Relaxed surfaces of In3Cu3Ni2Pd4 (I4/mmm)

Miller indices refer to the conventional cell with roughly a = 4.1 Å, c = 20.8 Å. A slab's termination, or an adsorbate's site, needn't be the most stable one. Unless it was free, the lattice is the bulk crystal's, which may come from another functional.

A (116) slab (12 Cu, 12 In, 8 Ni and 16 Pd atoms), relaxed in RPBE:
48
Lattice="5.8275 0 0 0 13.9794 0 0 0 21.3927" pbc="T T F"
In 2.914 4.9 7.014
In 2.914 0.074 7.102
Cu 0 4.929 7.223
In 2.914 9.682 7.173
Cu 0 0.093 7.33
Pd 1.452 2.517 7.299
Pd 4.375 2.517 7.299
Pd 1.447 7.327 7.35
Pd 4.381 7.327 7.35
Cu 0 9.731 7.462
Ni 1.41 11.867 7.573
Ni 4.418 11.867 7.573
Pd 1.453 5.388 9.442
Pd 4.375 5.388 9.442
Pd 1.47 0.641 9.538
Pd 4.357 0.641 9.538
Cu 2.914 3.048 9.533
Ni 1.495 10.047 9.536
Ni 4.332 10.047 9.536
In 0 3.022 9.571
In 0 7.83 9.645
Cu 2.914 7.878 9.618
Cu 2.914 12.263 9.602
In 0 12.272 9.718
In 2.914 5.981 11.674
In 2.914 10.423 11.747
In 2.914 1.251 11.822
Cu 0 5.99 11.79
Cu 0 10.375 11.774
Cu 0 1.226 11.859
Pd 1.444 3.632 11.855
Pd 4.384 3.632 11.855
Ni 1.419 8.206 11.857
Ni 4.409 8.206 11.857
Pd 1.461 12.865 11.951
Pd 4.366 12.865 11.951
Ni 1.504 6.386 13.82
Ni 4.324 6.386 13.82
Cu 2.914 8.522 13.931
Pd 1.467 10.926 14.043
Pd 4.36 10.926 14.043
Pd 1.461 1.757 14.094
Pd 4.366 1.757 14.094
Cu 2.914 4.181 14.063
In 0 8.571 14.22
Cu 2.914 13.324 14.169
In 0 4.2 14.29
In 0 13.353 14.379

A (116) slab with CO added as an adsorbate (1 C, 12 Cu, 12 In, 8 Ni, 1 O and 16 Pd atoms), relaxed in RPBE with the first 24 atoms held:
50
Lattice="5.8275 0 0 0 13.9794 0 0 0 21.3927" pbc="T T F"
In 2.914 4.9 5.764
In 2.914 0.074 5.852
In 2.914 9.682 5.923
Pd 1.452 2.517 6.049
Pd 4.375 2.517 6.049
Cu 0 4.929 5.973
Cu 0 0.093 6.08
Pd 1.447 7.327 6.1
Pd 4.381 7.327 6.1
Cu 0 9.731 6.212
Ni 1.41 11.867 6.323
Ni 4.418 11.867 6.323
Pd 1.453 5.388 8.192
Pd 4.375 5.388 8.192
Pd 1.47 0.641 8.288
Pd 4.357 0.641 8.288
In 0 3.022 8.321
Cu 2.914 3.048 8.283
Ni 1.495 10.047 8.286
Ni 4.332 10.047 8.286
In 0 7.83 8.395
Cu 2.914 7.878 8.368
Cu 2.914 12.263 8.352
In 0 12.272 8.468
In 2.913 6 10.42
Cu 5.827 10.38 10.515
In 2.913 10.456 10.494
Cu -0.001 1.237 10.598
In 2.913 1.265 10.564
Pd 1.449 3.654 10.603
Pd 4.377 3.654 10.603
Cu 5.826 6.03 10.646
Ni 1.438 8.222 10.58
Ni 4.388 8.221 10.58
Pd 1.457 12.884 10.709
Pd 4.369 12.884 10.709
Ni 1.622 6.338 12.714
Ni 4.201 6.338 12.717
Cu 2.912 8.571 12.661
Pd 1.46 1.711 12.837
Pd 4.365 1.711 12.837
Cu 2.912 4.066 12.841
Pd 1.459 10.907 12.788
Pd 4.367 10.908 12.788
In 5.826 8.524 12.914
Cu 2.913 13.296 12.931
In 5.826 4.14 13.015
In 5.827 13.319 13.149
C 2.91 6.2 14.113
O 2.914 6.196 15.3
